Relaxed surfaces of Ir7Si4 (R-3m)

Miller indices refer to the conventional cell with roughly a = 4.0 Å, c = 34.8 Å. A slab's termination, or an adsorbate's site, needn't be the most stable one. Unless it was free, the lattice is the bulk crystal's, which may come from another functional.

A (10-17) slab (56 Ir and 32 Si atoms), relaxed in r2SCAN:
88
Lattice="7.9656 0 0 -1.9914 14.0868 0 0 0 25.6963" pbc="T T F"
Si 3.986 2.065 7.522
Si -0.001 2.18 7.466
Si 5.971 12.235 7.498
Si 1.995 8.42 8.025
Ir -0.002 0.161 8.632
Ir 1.992 2.133 8.644
Ir 1.994 6.165 8.627
Ir -0.224 8.306 8.585
Ir 4.207 8.303 8.612
Ir 1.994 10.615 8.608
Ir 3.985 0.03 8.683
Ir 5.976 2.146 8.651
Ir 0.019 4.203 8.686
Ir 3.966 4.175 8.697
Ir 5.973 10.24 8.682
Ir 0.014 12.267 8.685
Ir 3.968 12.266 8.696
Ir 5.974 6.202 8.765
Si 0.028 6.372 9.918
Si 3.958 6.359 9.926
Si 5.97 4.068 10.043
Si -0.005 10.285 10.041
Si 1.983 0.175 10.059
Si 5.983 0.185 10.063
Si 1.996 4.026 10.077
Si 3.989 10.282 10.056
Ir 0.001 8.232 11.404
Ir 3.98 8.226 11.437
Ir 1.991 10.283 11.381
Ir 5.975 10.295 11.437
Ir -0.014 12.266 11.446
Ir 3.997 12.27 11.45
Ir -0.001 0.169 11.45
Ir 3.984 0.174 11.452
Ir 1.995 2.146 11.505
Ir 5.971 2.166 11.496
Ir -0.005 4.18 11.466
Ir 3.987 4.179 11.49
Ir 1.994 6.208 11.454
Ir 5.97 6.216 11.509
Si 1.981 8.363 12.715
Si 5.983 8.356 12.737
Si 1.987 12.261 12.812
Si 5.978 12.265 12.834
Si -0.004 2.114 12.862
Si 3.987 2.119 12.884
Si -0.008 6.023 12.959
Si 3.993 6.016 12.981
Ir 0.001 0.123 14.246
Ir 3.982 0.118 14.244
Ir 1.977 2.11 14.246
Ir 5.989 2.113 14.25
Ir 0.004 8.164 14.188
Ir 3.98 8.171 14.243
Ir 1.987 10.201 14.207
Ir 5.979 10.199 14.23
Ir 0.003 12.213 14.2
Ir 3.979 12.234 14.191
Ir -0.001 4.085 14.259
Ir 3.984 4.096 14.315
Ir 5.974 6.148 14.292
Ir 1.995 6.153 14.26
Si 1.983 0.108 15.633
Si 5.983 0.117 15.637
Si 1.985 4.097 15.64
Si 3.978 10.354 15.62
Si 5.979 4.094 15.656
Si 0.004 10.311 15.653
Si 2.017 8.02 15.77
Si 5.946 8.007 15.778
Ir 0 8.177 16.931
Ir 3.981 0.263 17.014
Ir 2.006 2.113 17
Ir 5.96 2.113 17.011
Ir 0.002 4.14 17.014
Ir 2.009 10.204 16.999
Ir 5.955 10.176 17.01
Ir -0.001 12.233 17.045
Ir 0.002 0.132 17.064
Ir 3.98 3.764 17.088
Ir 1.767 6.076 17.085
Ir 6.198 6.074 17.112
Ir 3.98 8.214 17.069
Ir 3.982 12.246 17.053
Si 3.979 5.96 17.671
Si 0.004 2.144 18.199
Si 5.975 12.2 18.23
Si 1.988 12.314 18.174

A (10-17) slab with H2O added as an adsorbate (2 H, 56 Ir, 1 O and 32 Si atoms), relaxed in r2SCAN with the first 46 atoms held:
91
Lattice="7.9656 0 0 -1.9914 14.0868 0 0 0 25.6963" pbc="T T F"
Si -0.001 2.18 6.216
Si 5.971 12.235 6.248
Si 3.986 2.065 6.272
Si 1.995 8.42 6.775
Ir -0.224 8.306 7.335
Ir 3.985 0.03 7.433
Ir -0.002 0.161 7.382
Ir 1.992 2.133 7.394
Ir 5.976 2.146 7.401
Ir 0.019 4.203 7.436
Ir 3.966 4.175 7.447
Ir 1.994 6.165 7.377
Ir 4.207 8.303 7.362
Ir 5.973 10.24 7.432
Ir 1.994 10.615 7.358
Ir 0.014 12.267 7.435
Ir 3.968 12.266 7.446
Ir 5.974 6.202 7.515
Si 0.028 6.372 8.668
Si 3.958 6.359 8.676
Si 1.983 0.175 8.809
Si 5.983 0.185 8.813
Si 1.996 4.026 8.827
Si 5.97 4.068 8.793
Si -0.005 10.285 8.791
Si 3.989 10.282 8.806
Ir 1.991 10.283 10.131
Ir -0.001 0.169 10.2
Ir 3.984 0.174 10.202
Ir 5.971 2.166 10.246
Ir -0.005 4.18 10.216
Ir 3.987 4.179 10.24
Ir 1.994 6.208 10.204
Ir 0.001 8.232 10.154
Ir 3.98 8.226 10.187
Ir 5.975 10.295 10.187
Ir -0.014 12.266 10.196
Ir 3.997 12.27 10.2
Ir 1.995 2.146 10.255
Ir 5.97 6.216 10.259
Si 1.981 8.363 11.465
Si 5.983 8.356 11.487
Si -0.004 2.114 11.612
Si 3.987 2.119 11.634
Si 1.987 12.261 11.562
Si 5.978 12.265 11.584
Si -0.009 6.028 11.714
Si 3.992 6.034 11.71
Ir 3.981 12.233 12.945
Ir 0.002 0.122 12.989
Ir 3.982 0.116 12.982
Ir 1.978 2.117 13.007
Ir 5.987 2.12 13.011
Ir -0.003 4.097 13.038
Ir 3.984 4.114 13.031
Ir 2.001 6.166 12.997
Ir 5.965 6.169 13.03
Ir 0.007 8.18 12.969
Ir 3.978 8.175 12.98
Ir 1.989 10.204 12.963
Ir 5.979 10.197 12.987
Ir 0.002 12.204 12.963
Si 1.978 0.122 14.376
Si 5.99 0.131 14.382
Si 1.983 4.087 14.385
Si 5.98 4.085 14.401
Si 0.002 10.286 14.432
Si 3.978 10.347 14.375
Si 1.984 8.034 14.513
Si 5.98 8.033 14.524
Ir 3.979 0.2 15.728
Ir -0.001 8.169 15.741
Ir 0.006 0.147 15.803
Ir 2.142 2.132 15.787
Ir 5.83 2.127 15.793
Ir 3.979 4.032 15.767
Ir 1.929 6.055 15.775
Ir 6.015 6.054 15.799
Ir 3.98 8.19 15.784
Ir 2.023 10.209 15.758
Ir 5.941 10.195 15.775
Ir -0.003 12.241 15.796
Ir 3.988 12.255 15.801
Ir -0.005 4.388 15.859
Si 0.005 2.269 16.662
Si 3.967 6.095 16.854
Si 1.99 12.281 16.942
Si 5.979 12.219 16.988
O -0.115 8.111 17.956
H -0.469 7.224 18.126
H -0.833 8.729 18.166

A (10-17) slab with NH3 added as an adsorbate (3 H, 56 Ir, 1 N and 32 Si atoms), relaxed in r2SCAN with the first 46 atoms held:
92
Lattice="7.9656 0 0 -1.9914 14.0868 0 0 0 25.6963" pbc="T T F"
Si -0.001 2.18 6.216
Si 5.971 12.235 6.248
Si 3.986 2.065 6.272
Si 1.995 8.42 6.775
Ir -0.224 8.306 7.335
Ir 3.985 0.03 7.433
Ir -0.002 0.161 7.382
Ir 1.992 2.133 7.394
Ir 5.976 2.146 7.401
Ir 0.019 4.203 7.436
Ir 3.966 4.175 7.447
Ir 1.994 6.165 7.377
Ir 4.207 8.303 7.362
Ir 5.973 10.24 7.432
Ir 1.994 10.615 7.358
Ir 0.014 12.267 7.435
Ir 3.968 12.266 7.446
Ir 5.974 6.202 7.515
Si 0.028 6.372 8.668
Si 3.958 6.359 8.676
Si 1.983 0.175 8.809
Si 5.983 0.185 8.813
Si 1.996 4.026 8.827
Si 5.97 4.068 8.793
Si -0.005 10.285 8.791
Si 3.989 10.282 8.806
Ir 1.991 10.283 10.131
Ir -0.001 0.169 10.2
Ir 3.984 0.174 10.202
Ir 5.971 2.166 10.246
Ir -0.005 4.18 10.216
Ir 3.987 4.179 10.24
Ir 1.994 6.208 10.204
Ir 0.001 8.232 10.154
Ir 3.98 8.226 10.187
Ir 5.975 10.295 10.187
Ir -0.014 12.266 10.196
Ir 3.997 12.27 10.2
Ir 1.995 2.146 10.255
Ir 5.97 6.216 10.259
Si 1.981 8.363 11.465
Si 5.983 8.356 11.487
Si -0.004 2.114 11.612
Si 3.987 2.119 11.634
Si 1.987 12.261 11.562
Si 5.978 12.265 11.584
Si -0.011 6.028 11.715
Si 3.993 6.034 11.71
Ir 3.98 12.234 12.944
Ir 0.002 0.121 12.989
Ir 3.981 0.116 12.984
Ir 1.978 2.116 13.006
Ir 5.987 2.12 13.01
Ir -0.003 4.097 13.037
Ir 3.984 4.113 13.031
Ir 2 6.167 12.996
Ir 5.964 6.167 13.032
Ir 0.003 8.183 12.969
Ir 3.979 8.174 12.98
Ir 1.988 10.203 12.963
Ir 5.979 10.2 12.987
Ir 0.003 12.202 12.963
Si 1.978 0.121 14.375
Si 5.99 0.133 14.382
Si 1.984 4.085 14.382
Si 5.981 4.085 14.401
Si 0.001 10.278 14.436
Si 3.98 10.345 14.372
Si 1.976 8.036 14.512
Si 5.991 8.031 14.529
Ir 3.979 0.21 15.733
Ir 0.007 0.154 15.803
Ir 2.131 2.132 15.784
Ir 5.843 2.128 15.791
Ir 3.979 4.025 15.768
Ir 6.021 6.05 15.798
Ir 1.937 6.052 15.767
Ir 0.005 8.174 15.771
Ir 3.979 8.184 15.78
Ir 2.029 10.214 15.761
Ir 5.935 10.195 15.777
Ir -0.005 12.241 15.794
Ir 3.988 12.259 15.797
Ir 0 4.374 15.856
Si 0.006 2.264 16.698
Si 3.97 6.091 16.854
Si 1.989 12.283 16.935
Si 5.977 12.224 16.985
N 0.014 8.159 17.913
H 0.034 7.206 18.261
H -0.817 8.622 18.268
H 0.832 8.652 18.258

A (10-17) slab (56 Ir and 32 Si atoms), relaxed in r2SCAN with the first 46 atoms held:
88
Lattice="7.9656 0 0 -1.9914 14.0868 0 0 0 25.6963" pbc="T T F"
Si -0.001 2.18 6.216
Si 5.971 12.235 6.248
Si 3.986 2.065 6.272
Si 1.995 8.42 6.775
Ir -0.224 8.306 7.335
Ir 3.985 0.03 7.433
Ir -0.002 0.161 7.382
Ir 1.992 2.133 7.394
Ir 5.976 2.146 7.401
Ir 0.019 4.203 7.436
Ir 3.966 4.175 7.447
Ir 1.994 6.165 7.377
Ir 4.207 8.303 7.362
Ir 5.973 10.24 7.432
Ir 1.994 10.615 7.358
Ir 0.014 12.267 7.435
Ir 3.968 12.266 7.446
Ir 5.974 6.202 7.515
Si 0.028 6.372 8.668
Si 3.958 6.359 8.676
Si 1.983 0.175 8.809
Si 5.983 0.185 8.813
Si 1.996 4.026 8.827
Si 5.97 4.068 8.793
Si -0.005 10.285 8.791
Si 3.989 10.282 8.806
Ir 1.991 10.283 10.131
Ir -0.001 0.169 10.2
Ir 3.984 0.174 10.202
Ir 5.971 2.166 10.246
Ir -0.005 4.18 10.216
Ir 3.987 4.179 10.24
Ir 1.994 6.208 10.204
Ir 0.001 8.232 10.154
Ir 3.98 8.226 10.187
Ir 5.975 10.295 10.187
Ir -0.014 12.266 10.196
Ir 3.997 12.27 10.2
Ir 1.995 2.146 10.255
Ir 5.97 6.216 10.259
Si 1.981 8.363 11.465
Si 5.983 8.356 11.487
Si -0.004 2.114 11.612
Si 3.987 2.119 11.634
Si 1.987 12.261 11.562
Si 5.978 12.265 11.584
Si -0.01 6.022 11.712
Si 3.993 6.033 11.709
Ir 0.005 8.171 12.943
Ir 3.98 12.229 12.949
Ir 0 0.122 12.988
Ir 3.983 0.116 12.982
Ir 1.979 2.119 13.008
Ir 5.986 2.122 13.013
Ir -0.003 4.097 13.037
Ir 3.984 4.115 13.034
Ir 2 6.167 12.994
Ir 5.966 6.168 13.031
Ir 3.979 8.177 12.984
Ir 1.987 10.2 12.964
Ir 5.981 10.196 12.989
Ir 0.003 12.209 12.96
Si 1.978 0.125 14.374
Si 5.988 0.128 14.382
Si 1.985 4.093 14.385
Si 5.979 4.093 14.404
Si 0.002 10.299 14.423
Si 3.981 10.347 14.386
Si 2.013 8.036 14.509
Si 5.95 8.031 14.527
Ir 3.979 0.195 15.73
Ir 0.002 8.147 15.682
Ir 0.004 0.142 15.8
Ir 2.139 2.131 15.788
Ir 5.831 2.127 15.793
Ir 3.98 4.026 15.769
Ir -0.002 4.376 15.841
Ir 1.918 6.068 15.782
Ir 6.036 6.067 15.812
Ir 3.978 8.195 15.802
Ir 2.007 10.199 15.758
Ir 5.96 10.181 15.776
Ir -0.005 12.241 15.794
Ir 3.989 12.249 15.807
Si 0.004 2.262 16.665
Si 3.968 6.086 16.838
Si 1.988 12.273 16.942
Si 5.979 12.218 16.99

A (11-20) slab (35 Ir and 20 Si atoms), relaxed in r2SCAN:
55
Lattice="6.8984 0 0 2.2995 11.5614 0 0 0 22.2856" pbc="T T F"
Si 4.648 1.046 7.142
Si 4.55 10.515 7.142
Ir 2.35 1.582 7.168
Ir 4.638 3.442 7.2
Si 2.288 4.178 7.225
Ir 6.834 4.937 7.19
Ir 2.363 6.624 7.19
Si 6.909 7.384 7.225
Ir 4.56 8.12 7.2
Ir 6.848 9.98 7.168
Ir 0 0 7.274
Si 1.138 1.021 9.136
Si 8.06 10.541 9.136
Ir 3.449 0 9.195
Ir 5.72 1.708 9.172
Ir 1.138 3.361 9.152
Si 5.744 4.186 9.206
Ir 3.439 4.964 9.185
Ir 5.759 6.597 9.185
Si 3.454 7.375 9.206
Ir 8.06 8.2 9.152
Ir 3.478 9.853 9.172
Ir 0 0 11.143
Si 4.577 1.022 11.143
Ir 2.273 1.678 11.143
Ir 4.566 3.371 11.143
Si 2.279 4.16 11.143
Ir 6.904 4.979 11.143
Ir 2.294 6.582 11.143
Si 6.919 7.402 11.143
Ir 4.632 8.19 11.143
Ir 6.925 9.884 11.143
Si 4.621 10.539 11.143
Ir 3.449 0 13.091
Si 1.138 1.021 13.149
Ir 5.72 1.708 13.113
Ir 1.138 3.361 13.134
Si 5.744 4.186 13.079
Ir 3.439 4.964 13.101
Ir 5.759 6.597 13.101
Si 3.454 7.375 13.079
Ir 8.06 8.2 13.134
Ir 3.478 9.853 13.113
Si 8.06 10.541 13.149
Ir 0 0 15.012
Si 4.648 1.046 15.143
Ir 2.35 1.582 15.118
Ir 4.638 3.442 15.086
Si 2.288 4.178 15.061
Ir 6.834 4.937 15.096
Ir 2.363 6.624 15.096
Si 6.909 7.384 15.061
Ir 4.56 8.12 15.086
Ir 6.848 9.98 15.118
Si 4.55 10.515 15.143

A (11-20) slab with H2O added as an adsorbate (2 H, 35 Ir, 1 O and 20 Si atoms), relaxed in r2SCAN with the first 33 atoms held:
58
Lattice="6.8984 0 0 2.2995 11.5614 0 0 0 22.2856" pbc="T T F"
Si 4.648 1.046 5.892
Ir 2.35 1.582 5.918
Ir 4.638 3.442 5.95
Ir 6.834 4.937 5.94
Ir 2.363 6.624 5.94
Ir 4.56 8.12 5.95
Ir 6.848 9.98 5.918
Si 4.55 10.515 5.892
Ir 0 0 6.024
Si 2.288 4.178 5.975
Si 6.909 7.384 5.975
Ir 3.449 0 7.945
Si 1.138 1.021 7.886
Ir 5.72 1.708 7.922
Ir 1.138 3.361 7.902
Ir 3.439 4.964 7.935
Ir 5.759 6.597 7.935
Ir 8.06 8.2 7.902
Ir 3.478 9.853 7.922
Si 8.06 10.541 7.886
Si 5.744 4.186 7.956
Si 3.454 7.375 7.956
Ir 0 0 9.893
Si 4.577 1.022 9.893
Ir 2.273 1.678 9.893
Ir 4.566 3.371 9.893
Si 2.279 4.16 9.893
Ir 6.904 4.979 9.893
Ir 2.294 6.582 9.893
Si 6.919 7.402 9.893
Ir 4.632 8.19 9.893
Ir 6.925 9.884 9.893
Si 4.621 10.539 9.893
Si 5.747 4.175 11.822
Ir 3.443 4.962 11.848
Ir 5.749 6.582 11.836
Si 3.446 7.379 11.836
Si 1.147 1.04 11.869
Ir 5.715 1.702 11.86
Ir 1.141 3.37 11.873
Ir 8.049 8.204 11.897
Ir 3.453 9.847 11.86
Si 8.029 10.547 11.948
Ir 5.747 11.551 11.869
Ir 0.084 0.079 13.756
Ir 4.654 3.443 13.837
Si 2.306 4.171 13.816
Si 6.913 7.3 13.774
Ir 4.592 8.105 13.826
Si 4.633 1.049 13.895
Ir 2.335 1.64 13.856
Ir 6.849 4.891 13.851
Ir 2.365 6.62 13.862
Si 4.556 10.483 13.873
Ir 6.881 10.127 14.006
H 8.442 8.613 15.618
O 7.999 9.451 15.855
H 8.726 10.095 15.91

A (11-20) slab with NH3 added as an adsorbate (3 H, 35 Ir, 1 N and 20 Si atoms), relaxed in r2SCAN with the first 33 atoms held:
59
Lattice="6.8984 0 0 2.2995 11.5614 0 0 0 22.2856" pbc="T T F"
Si 4.648 1.046 5.892
Ir 2.35 1.582 5.918
Ir 4.638 3.442 5.95
Ir 6.834 4.937 5.94
Ir 2.363 6.624 5.94
Ir 4.56 8.12 5.95
Ir 6.848 9.98 5.918
Si 4.55 10.515 5.892
Ir 0 0 6.024
Si 2.288 4.178 5.975
Si 6.909 7.384 5.975
Ir 3.449 0 7.945
Si 1.138 1.021 7.886
Ir 5.72 1.708 7.922
Ir 1.138 3.361 7.902
Ir 3.439 4.964 7.935
Ir 5.759 6.597 7.935
Ir 8.06 8.2 7.902
Ir 3.478 9.853 7.922
Si 8.06 10.541 7.886
Si 5.744 4.186 7.956
Si 3.454 7.375 7.956
Ir 0 0 9.893
Si 4.577 1.022 9.893
Ir 2.273 1.678 9.893
Ir 4.566 3.371 9.893
Si 2.279 4.16 9.893
Ir 6.904 4.979 9.893
Ir 2.294 6.582 9.893
Si 6.919 7.402 9.893
Ir 4.632 8.19 9.893
Ir 6.925 9.884 9.893
Si 4.621 10.539 9.893
Si 5.748 4.182 11.835
Ir 3.447 4.979 11.837
Ir 5.754 6.598 11.847
Si 3.45 7.385 11.821
Ir 3.447 0.011 11.871
Ir 5.745 1.715 11.86
Ir 1.146 3.356 11.895
Ir 8.056 8.192 11.872
Ir 3.48 9.857 11.859
Si 8.053 10.524 11.873
Si 1.173 1.015 11.957
Ir 4.594 3.447 13.824
Si 2.273 4.258 13.769
Si 6.889 7.39 13.815
Ir 4.541 8.115 13.837
Ir 9.117 11.488 13.757
Si 4.644 1.068 13.87
Ir 6.816 4.949 13.859
Ir 2.343 6.663 13.851
Ir 6.861 9.913 13.853
Si 4.567 10.51 13.887
Ir 2.327 1.434 14.04
H 0.507 2.534 15.672
N 1.373 2.047 15.902
H 1.957 2.68 16.436
H 1.138 1.247 16.479

A (0 1 -1 14) slab (35 Ir and 20 Si atoms), relaxed in r2SCAN:
55
Lattice="3.9828 0 0 0 19.8181 0 0 0 22.6998" pbc="T T F"
Si 0 12.991 7.14
Ir 1.991 14.48 7.224
Ir 1.991 8.668 7.344
Ir 1.991 0.199 7.419
Ir 1.991 3.146 7.425
Ir 1.991 5.755 7.385
Si 0 7.239 7.39
Ir 1.991 11.647 7.359
Si 0 16.032 7.406
Ir 1.991 17.404 7.389
Si 0 1.684 7.464
Si 1.991 10.085 9.18
Ir 0 11.59 9.303
Ir 0 14.468 9.28
Ir 0 0.282 9.397
Ir 0 3.103 9.403
Si 1.991 4.492 9.437
Ir 0 5.893 9.355
Ir 0 8.754 9.353
Si 1.991 13.158 9.358
Ir 0 17.299 9.407
Si 1.991 18.704 9.435
Si 0 7.277 11.237
Ir 1.991 0.343 11.34
Si 0 1.728 11.348
Ir 1.991 8.82 11.35
Ir 1.991 11.666 11.297
Ir 1.991 14.515 11.302
Ir 1.991 3.125 11.398
Ir 1.991 5.974 11.402
Si 0 15.913 11.352
Ir 1.991 17.298 11.36
Si 0 10.364 11.463
Ir 0 0.341 13.293
Si 1.991 4.482 13.342
Ir 0 8.886 13.347
Ir 0 11.747 13.345
Si 1.991 13.148 13.262
Ir 0 14.538 13.297
Ir 0 17.359 13.303
Si 1.991 18.754 13.265
Ir 0 3.172 13.419
Ir 0 6.05 13.397
Si 1.991 7.555 13.52
Si 0 15.956 15.236
Ir 1.991 0.236 15.311
Si 0 1.608 15.293
Ir 1.991 5.994 15.341
Si 0 10.401 15.309
Ir 1.991 11.885 15.315
Ir 1.991 14.495 15.275
Ir 1.991 17.442 15.281
Ir 1.991 8.972 15.356
Ir 1.991 3.16 15.476
Si 0 4.649 15.56

A (0 1 -1 14) slab with H2O added as an adsorbate (2 H, 70 Ir, 1 O and 40 Si atoms), relaxed in r2SCAN with the first 64 atoms held:
113
Lattice="7.9656 0 0 0 19.8181 0 0 0 22.6998" pbc="T T F"
Si 0 12.991 5.89
Si 3.983 12.991 5.89
Ir 1.991 14.48 5.974
Ir 5.974 14.48 5.974
Ir 1.991 5.755 6.135
Ir 5.974 5.755 6.135
Si 0 7.239 6.14
Si 3.983 7.239 6.14
Ir 1.991 8.668 6.094
Ir 5.974 8.668 6.094
Ir 1.991 11.647 6.109
Ir 5.974 11.647 6.109
Ir 1.991 17.404 6.139
Ir 5.974 17.404 6.139
Ir 1.991 0.199 6.169
Ir 5.974 0.199 6.169
Si 0 1.684 6.214
Si 3.983 1.684 6.214
Ir 1.991 3.146 6.175
Ir 5.974 3.146 6.175
Si 0 16.032 6.156
Si 3.983 16.032 6.156
Si 1.991 10.085 7.93
Si 5.974 10.085 7.93
Ir 0 14.468 8.03
Ir 3.983 14.468 8.03
Ir 0 0.282 8.147
Ir 3.983 0.282 8.147
Ir 0 5.893 8.105
Ir 3.983 5.893 8.105
Ir 0 8.754 8.103
Ir 3.983 8.754 8.103
Ir 0 11.59 8.053
Ir 3.983 11.59 8.053
Si 1.991 13.158 8.108
Si 5.974 13.158 8.108
Ir 0 3.103 8.153
Ir 3.983 3.103 8.153
Si 1.991 4.492 8.187
Si 5.974 4.492 8.187
Ir 0 17.299 8.157
Ir 3.983 17.299 8.157
Si 1.991 18.704 8.185
Si 5.974 18.704 8.185
Si 0 7.277 9.987
Si 3.983 7.277 9.987
Ir 1.991 11.666 10.047
Ir 5.974 11.666 10.047
Ir 1.991 0.343 10.09
Ir 5.974 0.343 10.09
Si 0 1.728 10.098
Si 3.983 1.728 10.098
Ir 1.991 3.125 10.148
Ir 5.974 3.125 10.148
Ir 1.991 8.82 10.1
Ir 5.974 8.82 10.1
Ir 1.991 14.515 10.052
Ir 5.974 14.515 10.052
Si 0 15.913 10.102
Si 3.983 15.913 10.102
Ir 1.991 17.298 10.11
Ir 5.974 17.298 10.11
Ir 1.991 5.974 10.152
Ir 5.974 5.974 10.152
Si 0.002 10.365 10.211
Si 3.981 10.365 10.211
Ir 0.001 0.342 12.043
Ir 3.982 0.342 12.043
Si 1.991 13.155 12.011
Si 5.974 13.15 12.014
Ir 0.002 14.54 12.048
Ir 3.981 14.54 12.048
Si 1.991 18.753 12.013
Si 5.974 18.754 12.015
Si 1.991 4.479 12.083
Si 5.974 4.49 12.092
Ir 0.001 6.061 12.146
Ir 3.982 6.061 12.146
Ir 0.019 8.896 12.099
Ir 3.964 8.896 12.099
Ir -0.001 11.752 12.092
Ir 3.983 11.752 12.092
Ir 3.984 17.358 12.053
Ir 7.965 17.358 12.053
Ir 3.984 3.176 12.171
Ir 7.964 3.176 12.171
Si 1.991 7.572 12.324
Si 5.974 7.568 12.261
Si 0.004 1.61 14.044
Si 3.979 1.61 14.044
Si 0.002 10.391 14.049
Si 3.981 10.391 14.049
Ir 1.991 11.884 14.037
Ir 1.991 14.499 14.034
Ir 5.974 14.491 14.024
Si 0 15.956 13.989
Si 3.983 15.956 13.989
Ir 1.991 17.442 14.028
Ir 5.974 17.444 14.031
Ir 1.991 0.232 14.059
Ir 5.974 0.242 14.058
Ir 1.991 5.951 14.09
Ir 5.974 6.013 14.096
Ir 5.974 8.966 14.106
Ir 5.974 11.88 14.068
Ir 1.991 3.149 14.229
Ir 5.974 3.165 14.227
Ir 1.991 8.953 14.21
Si 3.994 4.647 14.316
Si 7.955 4.647 14.316
O 1.991 8.534 16.497
H 1.228 7.951 16.601
H 2.755 7.951 16.601

A (0 1 -1 14) slab with NH3 added as an adsorbate (3 H, 70 Ir, 1 N and 40 Si atoms), relaxed in r2SCAN with the first 64 atoms held:
114
Lattice="7.9656 0 0 0 19.8181 0 0 0 22.6998" pbc="T T F"
Si 0 12.991 5.89
Si 3.983 12.991 5.89
Ir 1.991 14.48 5.974
Ir 5.974 14.48 5.974
Ir 1.991 5.755 6.135
Ir 5.974 5.755 6.135
Si 0 7.239 6.14
Si 3.983 7.239 6.14
Ir 1.991 8.668 6.094
Ir 5.974 8.668 6.094
Ir 1.991 11.647 6.109
Ir 5.974 11.647 6.109
Ir 1.991 17.404 6.139
Ir 5.974 17.404 6.139
Ir 1.991 0.199 6.169
Ir 5.974 0.199 6.169
Si 0 1.684 6.214
Si 3.983 1.684 6.214
Ir 1.991 3.146 6.175
Ir 5.974 3.146 6.175
Si 0 16.032 6.156
Si 3.983 16.032 6.156
Si 1.991 10.085 7.93
Si 5.974 10.085 7.93
Ir 0 14.468 8.03
Ir 3.983 14.468 8.03
Ir 0 0.282 8.147
Ir 3.983 0.282 8.147
Ir 0 5.893 8.105
Ir 3.983 5.893 8.105
Ir 0 8.754 8.103
Ir 3.983 8.754 8.103
Ir 0 11.59 8.053
Ir 3.983 11.59 8.053
Si 1.991 13.158 8.108
Si 5.974 13.158 8.108
Ir 0 3.103 8.153
Ir 3.983 3.103 8.153
Si 1.991 4.492 8.187
Si 5.974 4.492 8.187
Ir 0 17.299 8.157
Ir 3.983 17.299 8.157
Si 1.991 18.704 8.185
Si 5.974 18.704 8.185
Si 0 7.277 9.987
Si 3.983 7.277 9.987
Ir 1.991 11.666 10.047
Ir 5.974 11.666 10.047
Ir 1.991 0.343 10.09
Ir 5.974 0.343 10.09
Si 0 1.728 10.098
Si 3.983 1.728 10.098
Ir 1.991 3.125 10.148
Ir 5.974 3.125 10.148
Ir 1.991 8.82 10.1
Ir 5.974 8.82 10.1
Ir 1.991 14.515 10.052
Ir 5.974 14.515 10.052
Si 0 15.913 10.102
Si 3.983 15.913 10.102
Ir 1.991 17.298 10.11
Ir 5.974 17.298 10.11
Ir 1.991 5.974 10.152
Ir 5.974 5.974 10.152
Si 0.004 10.362 10.212
Si 3.981 10.364 10.215
Ir 0.001 0.341 12.042
Ir 3.982 0.342 12.042
Si 1.992 13.157 12.009
Si 5.974 13.152 12.014
Ir 0.002 14.54 12.048
Ir 3.98 14.541 12.049
Si 1.992 18.752 12.012
Si 5.974 18.754 12.015
Si 1.99 4.479 12.081
Si 5.974 4.491 12.092
Ir 0.002 6.063 12.147
Ir 3.98 6.061 12.145
Ir 0.018 8.895 12.103
Ir 3.951 8.898 12.103
Ir 0 11.753 12.09
Ir 3.985 11.753 12.095
Ir 3.984 17.358 12.053
Ir 7.964 17.358 12.053
Ir 3.984 3.176 12.172
Ir 7.963 3.176 12.172
Si 5.969 7.568 12.256
Si 1.992 7.571 12.35
Si 0.005 1.607 14.044
Si 3.977 1.608 14.045
Si 0.004 10.393 14.039
Ir 1.996 11.886 14.036
Ir 1.989 14.499 14.035
Ir 5.973 14.492 14.024
Si 3.981 15.957 13.989
Si 7.964 15.956 13.989
Ir 1.991 17.439 14.028
Ir 5.973 17.444 14.032
Ir 1.991 0.227 14.059
Ir 5.974 0.242 14.058
Ir 1.995 5.931 14.094
Ir 5.971 6.017 14.095
Ir 5.978 8.961 14.105
Si 4.002 10.395 14.055
Ir 5.984 11.88 14.072
Ir 1.989 3.139 14.228
Ir 5.974 3.165 14.226
Ir 2.028 8.985 14.245
Si 3.997 4.639 14.319
Si 7.95 4.648 14.316
N 1.71 8.589 16.352
H 0.843 8.075 16.465
H 2.463 8.011 16.707
H 1.659 9.437 16.904
